Relaxed structures: amorphous SiO2/HfO2 with an oxide layer of 50% Ga and 50% La

Each slab has the added oxide between SiO2 below and HfO2 above. Learned potentials melted, quenched and relaxed it. DFT then relaxed only its middle, for up to 12 steps.

A slab (Ga4Hf24La4O108Si24), relaxed in r2SCAN:
164
Lattice="10.5 0 0 0 10.5 0 0 0 29" pbc="T T F"
O 0.985 2.749 5.194
O 1.237 5.369 5.321
O 4.037 5.784 5.392
O 2.299 7.861 5.546
O 2.121 0.061 5.568
O 10.129 0.573 5.569
O 9.185 4.072 5.777
Si 1.067 1.28 5.903
Si 0.334 4.105 5.891
O 6.572 4.59 5.88
Si 2.515 6.272 5.869
O 6.233 7.219 5.94
O 8.583 8.67 5.873
O 7.373 2.01 5.956
Si 5.492 5.781 6.206
Si 7.741 3.559 6.407
Si 1.964 9.177 6.443
O 6.373 9.893 6.413
Si 9.562 9.841 6.481
Si 7.108 8.425 6.572
Si 7.122 0.737 6.971
O 0.416 9.106 6.993
O 8.574 0.166 7.498
O 1.441 1.63 7.472
O 0.587 4.054 7.492
O 2.531 6.176 7.486
O 5.068 5.57 7.766
O 2.905 9.26 7.769
O 3.155 3.699 8.036
O 7.752 3.458 8.063
O 7.347 8.009 8.132
O 6.284 1.317 8.227
Si 1.657 3.068 8.208
Si 3.575 5.255 8.32
Si 6.899 2.571 9.133
Si 2.716 9.402 9.36
O 1.204 2.805 9.703
Si 7.867 8.197 9.655
O 1.165 9.676 9.759
O 3.727 0.05 9.912
O 6.016 3.728 9.903
O 3.382 5.371 9.918
O 9.063 9.281 10.012
O 8.494 6.761 10.08
O 3.1 8.039 10.152
O 7.676 1.777 10.331
O 0.03 5.068 10.431
O 6.561 8.689 10.469
Si 10.495 9.19 10.762
Si 0.595 3.61 10.957
Si 9.672 6.274 11.076
O 0.132 7.626 11.27
Si 4.184 0.483 11.41
O 5.341 1.581 11.395
Si 6.015 4.306 11.443
Si 3.122 4.905 11.454
Si 3.239 7.675 11.724
Si 6.949 1.681 11.799
O 10.072 2.799 11.818
O 1.944 3.897 11.834
O 6.707 5.684 11.791
O 4.493 4.31 12.013
O 4.794 7.436 12.022
Si 5.936 8.596 11.959
O 0.253 10.075 12.146
O 2.781 0.82 12.177
O 2.566 6.268 12.183
O 6.89 3.241 12.341
O 4.965 9.854 12.265
O 9.258 5.878 12.591
O 2.412 8.748 12.607
Si 1.764 10.237 12.834
O 7.712 0.924 12.972
O 7.097 8.365 13.03
Hf 7.179 6.386 13.627
La 8.981 3.174 13.724
La 0.493 6.78 14.152
O 1.611 10.447 14.403
O 5.452 6.37 14.604
O 7.634 4.764 14.775
O 8.653 7.221 14.935
La 8.91 10.114 14.889
O 2.535 7.303 15.106
O 9.64 1.684 15.319
O 10.373 4.914 15.398
Ga 2.107 9.182 15.657
Hf 4.042 6.262 15.87
O 0.311 8.61 15.882
Ga 8.715 5.677 15.981
O 3.924 9.215 16.117
O 6.938 9.705 16.131
O 3.395 4.442 16.305
Ga 5.287 10.354 16.461
La 0.057 3.171 17.087
O 5.054 1.433 17.422
O 8.488 4.814 17.573
O 4.911 6.894 17.596
O 1.944 9.813 17.636
O 9.094 9.928 17.638
O 2.091 2.155 17.721
Hf 3.857 3.214 17.822
O 8.977 7.361 17.76
O 8.622 2.202 17.931
O 1.961 7.25 17.87
O 5.693 4.132 18.016
Hf 0.205 8.618 18.018
Hf 7.422 8.79 18.032
O 5.447 9.436 18.195
Hf 3.579 8.584 18.29
Ga 7.352 3.455 18.503
O 0.248 4.901 18.962
O 3.485 4.781 19.147
Hf 1.901 0.839 19.28
Hf 9.034 0.803 19.311
Hf 5.453 5.809 19.308
Hf 8.96 5.967 19.28
Hf 5.406 0.655 19.418
Hf 1.863 5.958 19.396
O 7.044 7.334 19.547
O 0.25 10.071 19.477
O 7.347 10.117 19.524
O 3.558 10.085 19.642
O 3.799 2.107 19.736
O 0.204 2.066 19.757
O 6.963 2.091 19.8
O 7.299 4.851 19.805
O 0.139 7.359 19.784
O 3.711 7.28 19.851
O 1.907 0.949 21.439
O 5.416 0.952 21.436
O 8.917 0.952 21.432
O 1.905 6.201 21.44
O 5.414 6.206 21.436
O 8.911 6.205 21.443
O 1.909 3.473 21.638
O 5.412 3.477 21.629
O 8.91 3.479 21.63
O 1.919 8.726 21.635
O 5.419 8.729 21.627
O 8.922 8.727 21.635
Hf 0.158 2.359 21.922
Hf 3.662 2.361 21.924
Hf 7.164 2.361 21.918
Hf 0.168 7.609 21.929
Hf 3.668 7.612 21.922
Hf 7.168 7.612 21.923
Hf 1.91 4.944 23.024
Hf 5.413 4.946 23.018
Hf 8.911 4.945 23.023
Hf 1.92 10.195 23.024
Hf 5.421 10.194 23.019
Hf 8.921 10.197 23.019
O 0.163 0.983 23.393
O 3.665 0.986 23.392
O 7.173 0.986 23.387
O 3.664 3.796 23.449
O 7.16 3.795 23.446
O 0.162 6.234 23.401
O 3.661 6.236 23.39
O 7.159 6.238 23.396
O 7.168 9.045 23.448
O 0.156 3.792 23.45
O 0.173 9.042 23.456
O 3.675 9.044 23.45

A slab (Ga4Hf24La4O108Si24), relaxed in r2SCAN:
164
Lattice="10.5 0 0 0 10.5 0 0 0 29" pbc="T T F"
O 5.09 1.649 5.271
O 2.459 2.173 5.286
O 3.092 10.142 5.253
O 7.808 2.2 5.535
O 2.63 7.328 5.56
Si 3.602 1.123 5.756
O 6.095 4.151 5.797
O 10.441 2.784 5.851
O 2.141 4.635 5.944
O 9.418 0.23 6.014
Si 6.279 2.517 5.987
O 0.182 6.115 6.006
Si 3.26 8.761 6.103
Si 1.507 3.139 6.183
Si 9.194 1.832 6.312
Si 1.749 6.162 6.336
O 4.846 8.746 6.327
O 8.343 5.433 6.443
O 9.32 8.074 6.57
O 6.265 6.781 6.743
Si 6.777 5.261 6.788
Si 9.443 6.507 6.942
O 7.219 9.412 6.865
Si 8.832 9.543 6.966
Si 6.088 8.315 7.233
O 3.617 1.126 7.387
O 6.202 2.205 7.586
O 2.619 8.9 7.581
O 1.699 2.822 7.778
O 8.988 1.961 7.937
O 1.749 6.509 7.944
O 6.53 4.688 8.287
Si 3.077 2.262 8.414
O 4.138 3.494 8.514
O 9.324 9.931 8.465
O 9.465 6.393 8.573
Si 5.746 3.326 8.664
Si 2.61 7.685 8.656
O 5.972 8.357 8.866
O 3.969 6.852 8.969
Si 9.368 0.919 9.155
O 0.286 1.26 9.838
O 2.872 1.51 9.812
Si 5.197 7.338 9.912
O 1.872 8.12 10.004
Si 9.002 6.389 10.109
O 6.162 3.339 10.264
O 8.327 0.925 10.415
O 8.266 5.004 10.46
O 5.858 6.021 10.563
Si 1.555 1.806 10.702
O 8.107 7.651 10.679
O 1.548 3.444 10.824
O 10.39 6.527 10.868
Si 6.75 4.708 10.997
O 4.603 8.221 11.138
Si 1.252 7.258 11.21
O 2.087 5.92 11.721
Si 8.238 0.624 12
Si 1.555 4.393 12.112
O 1.621 1.19 12.16
Si 8.043 8.053 12.271
O 8.788 9.568 12.355
O 6.732 0.705 12.481
O 1.161 8.23 12.468
O 6.83 4.592 12.609
Si 4.927 8.422 12.715
O 0.087 4.397 12.81
O 6.547 8.287 12.843
O 9.193 1.544 12.947
O 4.578 2.066 12.926
O 8.688 6.9 13.169
O 4.531 9.937 13.164
Si 5.407 0.792 13.385
O 2.509 4.137 13.399
La 0.566 10.279 13.472
O 4.204 7.411 13.734
Ga 9.934 3.054 13.831
Ga 7.854 5.392 13.903
Ga 3.805 3.123 14.115
La 1.836 6.678 14.229
O 8.768 3.991 14.922
O 5.807 0.85 15
O 0.297 2.003 15.105
O 1.192 8.867 15.106
O 4.801 4.172 15.225
O 10.249 6.564 15.518
O 3.208 1.895 15.572
O 7.322 6.001 15.581
La 5.132 6.869 15.921
O 2.959 6.123 16.099
Ga 4.383 0.457 16.155
La 8.174 1.662 16.413
O 8.979 9.753 16.36
Hf 10.415 8.29 16.48
O 3.86 9.296 16.525
Hf 8.995 5.533 16.748
Hf 1.376 2.183 16.787
Hf 4.598 3.328 16.981
O 6.652 3.237 17.308
O 2.585 3.644 17.514
O 0.37 4.849 17.464
O 1.595 0.368 17.614
O 8.939 7.308 17.645
O 1.322 7.694 17.749
O 6.267 7.885 17.713
O 6.891 0.32 17.75
O 4.522 1.402 17.816
O 10.124 2.176 17.91
Hf 2.301 5.744 17.96
Hf 7.918 9.089 18.078
O 4.847 4.839 18.237
Hf 2.719 9.109 18.246
O 3.627 7.203 18.631
O 8.593 4.566 18.663
O 9.336 9.972 19.108
Hf 6.616 4.224 19.153
Hf 0.36 0.591 19.412
Hf 5.659 0.59 19.351
Hf 0.025 4.075 19.373
O 4.305 9.568 19.4
Hf 5.369 7.691 19.485
O 1.39 5.499 19.771
O 6.582 2.364 19.912
O 1.151 2.47 19.897
O 6.583 6.082 19.928
O 6.752 9.333 19.878
O 1.596 9.619 19.876
O 0.158 0.679 21.541
O 0.153 4.175 21.541
O 0.155 7.677 21.542
O 5.408 0.674 21.552
O 5.403 4.169 21.554
O 5.405 7.665 21.554
O 2.687 0.674 21.736
O 7.936 0.672 21.746
O 2.683 4.178 21.739
O 2.685 7.677 21.738
O 7.933 7.671 21.749
O 7.93 4.169 21.754
Hf 1.57 2.425 22.02
Hf 6.819 2.42 22.041
Hf 1.569 5.926 22.022
Hf 6.819 5.92 22.041
Hf 1.57 9.426 22.022
Hf 6.822 9.421 22.036
Hf 4.153 0.672 23.133
Hf 9.411 0.673 23.131
Hf 4.152 4.174 23.135
Hf 9.411 4.17 23.133
Hf 4.152 7.673 23.135
Hf 9.409 7.672 23.132
O 0.206 2.426 23.498
O 3.006 2.425 23.549
O 5.449 2.42 23.513
O 0.205 5.924 23.499
O 5.45 5.918 23.513
O 0.204 9.428 23.497
O 5.448 9.422 23.504
O 8.264 2.419 23.566
O 3.006 5.927 23.554
O 8.265 5.924 23.562
O 3.006 9.424 23.557
O 8.263 9.424 23.563

A slab (Ga4Hf24La4O108Si24), relaxed in r2SCAN:
164
Lattice="10.5 0 0 0 10.5 0 0 0 29" pbc="T T F"
O 4.387 8.602 5.369
O 2.157 7.042 5.509
O 7.006 9.18 5.535
O 1.742 9.541 5.588
O 4.971 0.527 5.78
O 9.665 8.575 5.797
Si 2.89 8.423 5.945
Si 5.517 9.542 6.086
O 5.868 2.868 6.224
O 2.182 4.626 6.249
O 10.315 5.756 6.189
O 10.125 0.453 6.317
O 7.888 6.806 6.293
O 8.047 4.34 6.394
Si 8.16 8.385 6.368
Si 0.329 9.527 6.407
O 3.144 2.26 6.532
Si 1.388 6 6.487
Si 4.702 1.822 6.691
O 0.4 2.81 6.708
Si 8.85 5.644 6.858
Si 1.938 3.24 7.012
Si 7.188 3.207 7.116
Si 9.874 1.693 7.289
O 8.286 2.009 7.271
O 3.113 8.473 7.562
O 5.635 9.435 7.699
O 0.643 9.047 7.945
O 1.496 6.551 8.018
O 8.072 8.752 7.962
O 4.987 1.571 8.283
O 8.966 5.626 8.481
Si 1.843 8.073 8.486
O 1.97 3.516 8.597
O 6.578 3.609 8.585
O 10.328 1.296 8.774
Si 6.776 9.222 8.826
Si 5.452 2.705 9.364
O 7.201 0.074 9.649
O 9.846 3.532 9.774
O 4.191 3.56 9.895
Si 9.235 5.022 9.938
O 6.387 8.101 9.935
Si 2.603 3.632 10.045
Si 0.112 2.169 10.111
O 1.986 8.257 10.065
O 5.906 1.996 10.727
O 1.689 2.379 10.691
O 10.352 5.843 10.739
O 2.302 4.995 10.808
O 7.911 4.932 10.868
Si 6.613 0.598 11.082
O 9.996 1.505 11.445
Si 6.609 8.45 11.532
Si 1.95 8.367 11.693
O 5.759 9.876 11.685
Si 1.065 5.459 11.769
O 8.129 8.613 11.935
O 3.5 8.282 12.142
O 7.583 0.988 12.305
O 1.329 6.971 12.345
O 1.125 9.553 12.358
Si 7.937 4.746 12.488
O 5.891 7.379 12.511
Si 8.937 1.733 12.675
O 8.672 3.315 12.896
O 0.855 4.338 12.885
O 6.398 4.487 12.946
O 3.994 5.742 13.083
Si 4.384 7.327 13.061
O 8.818 5.844 13.235
La 1.512 1.617 13.357
La 9.726 8.167 13.487
O 4.204 3.12 13.704
Si 4.946 4.544 13.653
O 9.628 1.074 13.957
O 3.223 0.609 14.31
O 4.244 7.869 14.618
Ga 4.627 1.793 14.982
La 10.225 4.674 15.022
O 5.614 0.158 15.155
O 5.33 5.099 15.17
O 0.458 6.842 15.295
O 1.358 2.707 15.447
O 8.565 8.809 15.39
Hf 3.769 9.688 15.623
La 7.78 0.443 15.796
O 8.13 5.795 15.84
Ga 7 4.342 15.899
O 5.96 2.714 15.953
O 8.546 3.121 16
Ga 4.61 6.579 15.997
O 1.949 9.103 16
O 6.098 7.319 16.695
O 3.76 1.543 16.767
Hf 8.357 7.479 16.931
O 3.139 6.462 17.03
Hf 1.226 7.518 16.986
Hf 1.963 2.601 17.294
O 4.107 9.293 17.624
O 3.477 3.9 17.731
O 9.978 6.318 17.671
O 10.272 8.83 17.706
O 7.06 9.494 17.685
O 0.246 3.788 17.756
O 6.809 4.273 17.77
Hf 8.834 2.967 17.948
O 9.701 1.21 17.965
Hf 5.234 2.75 17.972
Ga 5.616 8.202 18.246
O 7.176 1.772 18.251
O 1.818 1.038 18.578
O 7.646 7.11 18.819
O 1.665 6.595 19.005
Hf 3.341 5.446 19.098
Hf 0.036 10.221 19.053
Hf 0.155 5.271 19.243
O 5.032 6.605 19.151
Hf 3.421 10.412 19.195
Hf 6.913 0.103 19.32
O 4.955 1.256 19.264
Hf 6.764 5.49 19.373
O 8.732 4.259 19.648
O 5.161 4.069 19.719
O 1.792 4.144 19.787
O 1.786 9.315 19.771
O 5.327 9.289 19.799
O 8.708 9.759 19.825
O 3.481 0.069 21.399
O 6.975 0.072 21.402
O 10.482 0.074 21.398
O 3.474 5.324 21.404
O 6.976 5.32 21.403
O 10.473 5.323 21.403
O 3.477 2.795 21.59
O 6.972 2.795 21.594
O 10.474 2.798 21.596
O 3.475 8.044 21.6
O 6.979 8.042 21.591
O 10.471 8.046 21.597
Hf 1.725 3.913 21.883
Hf 5.224 3.915 21.885
Hf 8.723 3.913 21.885
Hf 1.724 9.16 21.882
Hf 5.228 9.161 21.884
Hf 8.724 9.162 21.882
Hf 3.477 1.325 22.981
Hf 6.974 1.327 22.985
Hf 10.476 1.325 22.983
Hf 3.472 6.574 22.99
Hf 6.975 6.576 22.987
Hf 10.47 6.575 22.988
O 1.729 0.029 23.354
O 5.228 0.032 23.356
O 8.729 0.036 23.35
O 1.729 2.471 23.406
O 5.222 2.476 23.413
O 8.723 2.475 23.412
O 1.722 5.279 23.358
O 5.221 5.282 23.36
O 8.722 5.283 23.358
O 1.718 7.721 23.412
O 5.227 7.724 23.41
O 8.721 7.727 23.418

A slab (Ga4Hf24La4O108Si24), relaxed in r2SCAN:
164
Lattice="10.5 0 0 0 10.5 0 0 0 29" pbc="T T F"
O 2.104 0.169 5.545
O 1.002 2.716 5.482
O 2.278 7.878 5.504
O 9.487 4.816 5.599
O 1.642 5.239 5.611
O 3.65 2.209 5.747
O 10.461 9.365 5.806
Si 0.465 4.179 6.024
Si 2.14 1.703 6.097
Si 1.547 9.244 6.086
O 6.905 5.936 6.247
O 4.192 6.049 6.189
Si 2.596 6.413 6.209
O 9.032 7.354 6.19
O 7.857 9.764 6.153
O 5.622 3.816 6.346
O 6.033 1.217 6.519
Si 8.516 5.862 6.46
Si 9.152 8.893 6.618
Si 4.952 2.414 6.695
Si 5.515 5.344 6.862
Si 6.982 0.121 7.221
O 0.287 3.91 7.614
O 2.01 1.713 7.733
O 1.738 9.137 7.689
O 2.138 6.531 7.764
O 8.753 5.523 8.024
O 6.092 9.52 8.051
O 8.085 0.843 8.204
O 4.447 2.524 8.245
O 9.304 9.105 8.253
O 5.449 5.414 8.498
O 3.814 0.083 8.613
Si 2.284 7.912 8.586
Si 9.769 4.477 8.714
Si 3.244 1.565 8.775
O 3.886 8.082 8.835
Si 4.805 9.402 9.022
Si 8.948 10.352 9.196
O 10.198 0.831 9.602
O 9.099 3.337 9.68
O 0.246 5.308 9.818
O 3.056 5.54 10.038
Si 4.723 5.554 9.972
O 1.508 7.639 9.98
O 2.898 1.899 10.28
Si 1.571 6.063 10.444
Si 9.918 2.146 10.504
O 8.237 9.679 10.46
O 5.224 9.444 10.56
O 5.329 6.831 10.732
O 5.119 4.25 10.857
O 8.5 6.961 10.937
O 0.69 2.946 11.071
Si 2.135 2.368 11.63
Si 5.371 8.205 11.618
Si 8.289 8.451 11.558
O 9.12 1.525 11.749
O 1.282 6.02 12.063
O 2.885 3.68 12.222
La 9.158 5.361 12.213
Si 4.502 3.902 12.328
O 6.83 8.381 12.294
O 1.868 1.174 12.622
O 9.455 8.699 12.62
O 4.239 8.245 12.728
O 5.095 2.573 12.93
O 7.048 1.012 13.24
Si 8.487 1.688 13.234
O 4.87 5.159 13.308
O 8.758 3.283 13.513
La 0.566 10.025 13.466
Si 1.345 6.38 13.684
O 1.563 7.942 14
O 10.352 5.938 14.161
O 9.325 0.844 14.365
Hf 5.684 1.603 14.547
O 7.219 5.182 14.559
O 4.015 0.452 14.749
O 2.459 5.731 14.665
Si 5.604 5.123 14.764
La 3.751 8.489 14.851
Ga 8.233 3.818 15.265
O 5.104 3.672 15.476
O 7.331 2.284 15.627
O 5.159 6.457 15.607
O 1.875 2.908 15.706
O 1.486 10.365 15.715
Ga 2.69 1.26 15.783
O 6.45 10.389 15.839
Ga 8.287 0.37 15.873
Ga 2.704 4.489 15.963
O 9.341 9.254 16.414
La 10.277 6.795 16.492
O 9.371 4.37 16.577
O 9.367 1.364 17.229
O 4.067 1.492 17.2
O 4.152 8.466 17.282
O 1.336 4.944 17.357
O 3.903 4.87 17.359
O 6.579 4.937 17.53
O 1.302 8.325 17.49
Hf 0.337 10.146 17.53
Hf 0.235 3.146 17.622
O 6.679 8.33 17.589
O 1.386 1.439 17.727
Hf 5.384 6.706 17.695
Hf 5.54 10.119 17.73
Hf 5.365 3.201 17.774
O 6.516 1.463 17.919
O 9.057 6.672 18.483
Hf 8.156 1.405 19.021
O 9.228 3.239 19.027
Hf 7.976 4.936 18.997
Hf 2.637 5.022 19.048
Hf 2.718 8.38 18.967
Hf 8.054 8.394 19.049
O 9.235 10.063 19.034
Hf 2.888 1.401 19.066
O 3.984 6.683 19.132
O 3.982 10.194 19.124
O 3.981 3.161 19.225
O 1.397 3.296 19.426
O 1.465 10.104 19.441
O 6.698 3.305 19.485
O 6.704 6.63 19.502
O 1.508 6.662 19.544
O 6.724 10.07 19.468
O 2.613 1.426 21.132
O 7.86 1.422 21.12
O 2.616 4.923 21.139
O 7.863 4.929 21.123
O 2.613 8.419 21.132
O 7.861 8.421 21.127
O 0.089 1.424 21.322
O 5.333 1.414 21.32
O 0.09 4.921 21.326
O 5.338 4.917 21.329
O 0.088 8.422 21.32
O 5.337 8.415 21.326
Hf 1.206 3.172 21.621
Hf 6.449 3.166 21.604
Hf 1.207 6.672 21.617
Hf 6.455 6.667 21.614
Hf 1.204 10.171 21.612
Hf 6.451 10.167 21.609
Hf 3.869 1.414 22.717
Hf 9.116 1.421 22.706
Hf 3.872 4.914 22.722
Hf 9.117 4.921 22.709
Hf 3.869 8.413 22.718
Hf 9.119 8.421 22.709
O 2.577 3.166 23.096
O 5.021 3.161 23.139
O 7.824 3.174 23.072
O 10.264 3.17 23.142
O 2.577 6.673 23.094
O 5.021 6.663 23.145
O 7.826 6.672 23.088
O 10.266 6.673 23.135
O 2.577 10.171 23.083
O 5.02 10.164 23.142
O 7.825 10.177 23.078
O 10.266 10.171 23.135

A slab (Ga4Hf24La4O108Si24), relaxed in r2SCAN:
164
Lattice="10.5 0 0 0 10.5 0 0 0 29" pbc="T T F"
O 3.56 4.599 5.17
O 1.228 3.155 5.372
O 6.222 5.467 5.424
O 5.62 2.829 5.496
O 1.014 5.761 5.522
O 0.452 0.403 5.767
Si 5.069 4.354 5.816
Si 2.032 4.522 5.821
O 8.871 6.285 5.837
O 6.392 0.08 5.88
O 6.923 8.059 5.945
O 0.21 8.219 6.027
Si 7.275 6.494 6.179
Si 0.953 1.858 6.333
Si 10.4 6.647 6.324
Si 6.131 1.59 6.448
Si 10.399 9.663 6.7
Si 7.186 9.444 6.76
O 2.431 1.623 6.943
O 8.786 9.761 6.87
O 7.603 1.926 7.007
O 10.278 2.245 7.388
O 4.848 4.446 7.423
O 2.263 4.556 7.433
O 5.017 1.381 7.601
O 8.531 4.134 7.763
O 7.056 6.276 7.77
Si 8.781 2.547 7.895
O 0.083 6.417 7.934
Si 3.51 1.493 8.135
O 0.661 9.747 8.145
O 6.623 9.384 8.295
Si 3.548 4.322 8.392
Si 7.683 5.137 8.701
O 3.064 0.186 8.944
O 3.448 2.837 9.04
O 9.076 8.351 9.157
O 8.674 2.114 9.406
O 3.488 5.487 9.444
Si 9.992 6.958 9.372
Si 1.462 10.326 9.423
Si 7.614 9.008 9.647
O 6.638 4.447 9.733
O 8.803 5.868 9.719
O 0.927 1.279 9.902
O 0.983 6.676 10.033
Si 2.52 6.417 10.327
O 3.366 7.777 10.464
O 7.745 10.454 10.499
O 1.083 9.396 10.684
Si 8.203 1.489 10.795
O 7.024 7.99 10.753
O 1.085 3.346 11.297
Si 0.592 1.795 11.411
O 7.023 2.461 11.393
Si 6.702 4.118 11.363
O 9.832 7.611 11.576
O 2.536 5.567 11.74
O 9.517 1.569 11.756
Ga 8.124 6.847 11.774
La 3.92 1.799 12.04
Si 3.476 8.257 12.026
O 5.238 4.25 12.075
O 7.787 5.056 12.054
Si 0.533 8.618 12.07
O 4.052 9.746 12.188
Si 1.652 4.343 12.45
O 1.581 1.133 12.514
O 1.964 8 12.592
O 4.554 7.27 12.767
Ga 4.114 5.441 13.075
O 2.95 3.711 13.196
O 0.426 4.933 13.235
O 0.068 9.526 13.315
O 5.256 1.164 13.537
O 7.594 7.407 13.475
La 5.968 9.34 13.623
Ga 1.355 0.189 14.221
O 3.55 5.903 14.787
Si 7.995 6.798 14.937
Ga 10.427 4.803 14.951
O 2.464 1.54 15.111
O 9.615 6.474 15.08
O 7.185 0.34 15.241
O 7.135 5.543 15.429
O 1.998 9.264 15.354
O 10.496 0.588 15.482
O 9.963 3.111 15.463
La 5.147 1.835 15.68
O 1.558 4.362 15.815
O 7.779 8.121 15.865
O 4.918 9.299 15.879
Hf 8.72 1.522 16.048
Si 3.026 5.044 16.017
La 10.304 8.71 16.202
O 7.322 2.929 16.282
O 4.14 3.892 16.394
Hf 1.2 2.279 16.484
Hf 3.131 9.273 16.994
Hf 6.701 9.524 16.961
Hf 7.265 4.722 17.255
O 8.559 10.327 17.274
O 2.885 5.745 17.52
O 2.397 0.478 17.634
O 5.668 0.646 17.684
O 1.579 8.093 17.689
O 9.964 1.765 17.784
O 8.912 5.692 17.762
O 5.667 5.804 17.897
O 2.177 3.041 18.122
O 6.102 3.373 18.499
Hf 4.212 4.275 18.467
O 6.852 8.454 18.62
O 3.964 8.172 18.711
O 9.682 8.722 18.876
Hf 9.373 0.26 19.115
Hf 2.336 6.936 19.138
Hf 2.439 1.519 19.435
Hf 9.236 6.857 19.372
Hf 5.699 7.126 19.408
Hf 5.732 1.609 19.465
O 4.039 2.851 19.796
O 0.565 6.115 19.808
O 4.084 0.414 19.927
O 0.681 0.551 19.94
O 7.548 0.679 19.88
O 3.966 5.774 19.894
O 7.456 6.05 19.962
O 2.288 1.814 21.562
O 5.79 1.817 21.559
O 9.282 1.82 21.564
O 2.304 7.063 21.555
O 5.797 7.066 21.555
O 9.29 7.068 21.562
O 2.296 4.536 21.755
O 5.796 4.538 21.758
O 9.296 4.542 21.765
O 2.292 9.788 21.751
O 5.796 9.791 21.75
O 9.294 9.79 21.754
Hf 0.543 0.404 22.045
Hf 4.044 0.405 22.04
Hf 7.544 0.409 22.043
Hf 0.548 5.651 22.045
Hf 4.048 5.654 22.042
Hf 7.544 5.657 22.047
Hf 2.294 3.068 23.148
Hf 5.793 3.068 23.148
Hf 2.298 8.316 23.14
Hf 5.797 8.319 23.14
Hf 9.295 8.32 23.145
Hf 9.291 3.069 23.152
O 0.538 1.772 23.518
O 4.043 1.774 23.515
O 7.537 1.776 23.52
O 0.553 7.022 23.512
O 4.051 7.025 23.513
O 7.542 7.027 23.52
O 0.548 4.214 23.577
O 4.042 4.217 23.573
O 7.543 4.219 23.577
O 0.546 9.463 23.571
O 4.045 9.467 23.565
O 7.547 9.47 23.568

A slab (Ga4Hf24La4O108Si24), relaxed in r2SCAN:
164
Lattice="10.5 0 0 0 10.5 0 0 0 29" pbc="T T F"
O 8.038 7.598 5.226
O 9.515 9.741 5.249
O 1.297 8.131 5.311
O 1.614 5.299 5.429
O 1.598 0.231 5.476
O 8.597 4.931 5.612
O 2.584 2.646 5.726
O 6.602 9.758 5.705
Si 0.568 9.525 5.809
Si 8.099 9.102 5.856
O 4.185 0.449 6.187
O 0.085 3.268 6.223
Si 1.607 3.85 6.233
Si 8.619 6.443 6.19
Si 1.216 6.733 6.152
Si 2.69 1.112 6.309
O 10.165 6.702 6.592
Si 9.147 3.828 6.687
Si 5.559 10.349 6.845
O 7.977 2.748 6.853
O 0.426 9.484 7.435
O 2.138 6.81 7.487
O 8.351 9.051 7.468
O 6.371 1.012 7.592
O 7.773 6.522 7.563
O 2.039 4.202 7.752
O 2.243 1.185 7.878
Si 7.746 1.691 8.049
O 9.152 0.88 8.053
O 5.19 9.317 8.076
O 9.245 4.48 8.195
Si 9.56 9.828 8.223
Si 2.451 5.575 8.5
Si 8.066 5.465 8.743
O 4.051 5.562 8.745
O 6.657 4.666 8.822
Si 2.146 0.809 9.426
Si 4.541 9.729 9.519
O 2.907 9.874 9.51
O 7.489 2.099 9.582
Si 5.227 4.79 9.553
O 9.729 9.203 9.717
O 4.835 3.273 9.833
O 1.567 5.518 9.843
O 0.646 0.871 10.037
O 5.105 0.639 10.099
O 8.536 6.133 10.122
O 2.842 1.882 10.394
O 4.874 8.545 10.552
Si 4.431 1.992 10.723
O 5.507 5.617 10.947
Si 7.817 2.38 11.13
O 9.431 2.622 11.171
O 2.694 7.193 11.299
Si 9.913 9.197 11.322
Si 0.018 1.464 11.425
Si 1.676 5.921 11.41
O 7.149 3.771 11.541
Si 9.023 6.523 11.604
Si 3.943 8.102 11.788
O 9.586 0.166 11.938
O 0.074 6.125 11.861
O 8.845 8.114 11.874
O 0.805 8.848 12.041
Si 6.47 5.077 12.122
O 7.326 1.359 12.262
O 4.556 2.228 12.288
O 2.367 4.896 12.425
O 0.955 1.861 12.619
O 7.857 5.9 12.61
O 3.258 9.375 12.574
O 4.894 7.369 12.849
Si 1.852 8.958 13.294
La 2.747 2.847 13.455
O 5.689 4.869 13.539
Ga 4.263 6.111 13.931
O 2.128 7.517 14.035
La 8.274 0.718 14.108
O 1.381 10.043 14.377
O 3.113 5.095 15.034
La 7.616 5.097 15.147
O 8.888 3.001 15.193
Ga 1.619 6.308 15.298
O 6.856 9.985 15.286
O 10.338 6.24 15.539
O 5.041 6.897 15.533
O 2.003 1.888 15.687
O 7.801 7.318 15.684
Ga 6.234 8.331 15.752
O 9.831 9.504 16.11
Hf 1.171 0.035 16.284
Hf 9.522 7.665 16.676
O 5.924 4.516 16.768
Hf 4.188 5.59 16.915
O 2.3 6.48 17.027
Hf 9.349 3.04 17.098
O 2.276 9.227 17.149
Ga 2.249 2.774 17.244
O 7.439 2.148 17.349
O 10.149 1.186 17.508
O 8.516 4.856 17.504
O 5.919 8.738 17.52
O 0.803 3.914 17.554
O 3.73 3.7 17.731
La 7.589 10.394 17.975
Hf 5.736 2.92 18.073
O 2.07 1.179 18.244
O 0.324 7.848 18.346
O 8.261 7.954 18.337
O 4.928 1.182 18.503
O 4.286 6.685 18.562
Hf 2.406 7.79 18.585
Hf 5.731 8.002 19.317
O 9.492 3.164 19.358
O 3.937 9.075 19.42
Hf 0.251 1.117 19.476
Hf 0.698 4.594 19.494
Hf 8.04 4.782 19.488
Hf 3.442 0.44 19.583
O 9.451 10.089 19.633
O 6.603 3.32 19.771
Hf 9.498 8.075 19.828
O 9.655 5.931 19.888
O 1.744 6.245 19.93
O 6.795 6.323 19.988
O 6.663 9.642 20.009
O 1.56 10.034 20.018
O 1.46 2.795 20.074
O 2.972 1.058 21.635
O 8.222 1.058 21.639
O 2.97 4.558 21.637
O 8.222 4.557 21.641
O 2.972 8.058 21.634
O 8.224 8.056 21.64
O 0.443 1.058 21.828
O 5.694 1.058 21.832
O 0.442 4.558 21.832
O 5.692 4.556 21.831
O 0.443 8.058 21.831
O 5.696 8.056 21.831
Hf 1.558 2.809 22.119
Hf 6.81 2.808 22.124
Hf 1.557 6.309 22.118
Hf 6.809 6.306 22.122
Hf 1.559 9.808 22.116
Hf 6.81 9.807 22.121
Hf 4.222 1.056 23.221
Hf 9.475 1.056 23.223
Hf 4.221 4.555 23.222
Hf 9.472 4.557 23.225
Hf 4.222 8.056 23.218
Hf 9.473 8.057 23.224
O 0.12 2.806 23.645
O 2.927 2.809 23.593
O 5.369 2.807 23.648
O 8.178 2.809 23.599
O 0.119 6.308 23.646
O 2.926 6.312 23.592
O 5.367 6.305 23.644
O 8.177 6.309 23.598
O 0.121 9.808 23.644
O 2.928 9.811 23.591
O 5.369 9.806 23.644
O 8.178 9.81 23.597
